Relaxed surfaces of Cu2CdSnSe2S2 (C2)

Miller indices refer to the conventional cell with roughly a = 12.6 Å, b = 5.8 Å, c = 5.8 Å, beta = 116.7°. A slab's termination, or an adsorbate's site, needn't be the most stable one. Unless it was free, the lattice is the bulk crystal's, which may come from another functional.

A (100) slab (3 Cd, 6 Cu, 6 S, 6 Se and 3 Sn atoms), relaxed in r2SCAN:
24
Lattice="5.7057 0 0 0 5.7221 0 0 0 31.15" pbc="T T F"
Cu 0.067 2.86 8.323
Se 4.256 4.513 8.317
S 1.502 1.305 8.468
Sn 0.048 0.059 9.99
Cd 2.839 2.933 9.951
S 1.386 4.388 11.513
Se 4.319 1.449 11.595
Cu 5.693 3.101 12.78
Cu 2.827 5.622 12.781
Se 1.463 1.551 13.98
S 4.234 4.329 14.037
Cd 5.639 0.092 15.575
Sn 2.895 2.953 15.575
S 4.234 1.578 17.113
Se 1.463 4.356 17.17
Cu 2.827 0.285 18.369
Cu 5.693 2.805 18.37
S 1.386 1.519 19.637
Se 4.319 4.457 19.555
Sn 0.048 0.126 21.16
Cd 2.839 2.974 21.199
S 1.502 4.602 22.682
Se 4.256 1.394 22.833
Cu 0.067 3.046 22.827

A (100) slab (3 Cd, 6 Cu, 6 S, 6 Se and 3 Sn atoms), relaxed in r2SCAN with the first 12 atoms held:
24
Lattice="5.7057 0 0 0 5.7221 0 0 0 29.9514" pbc="T T F"
S 1.397 4.392 11.522
Se 4.332 1.449 11.584
Cu 5.702 3.098 12.783
Cu 2.85 5.624 12.778
Se 1.479 1.55 13.977
S 4.249 4.33 14.039
Cd 5.657 0.092 15.575
Sn 2.91 2.953 15.575
S 4.249 1.577 17.111
Se 1.479 4.356 17.173
Cu 2.85 0.283 18.372
Cu 5.702 2.809 18.367
Se 3.336 3.899 7.389
Cu 2.266 0.065 7.896
Cu 5.28 3.274 8.394
S 0.953 1.563 8.677
Cd 2.814 2.927 9.916
Sn 5.478 5.463 9.947
Se 4.329 4.454 19.515
S 1.385 1.503 19.589
Sn 0.058 0.111 21.196
Cd 2.823 2.969 21.22
S 1.428 4.511 22.585
Se 4.386 1.53 22.715
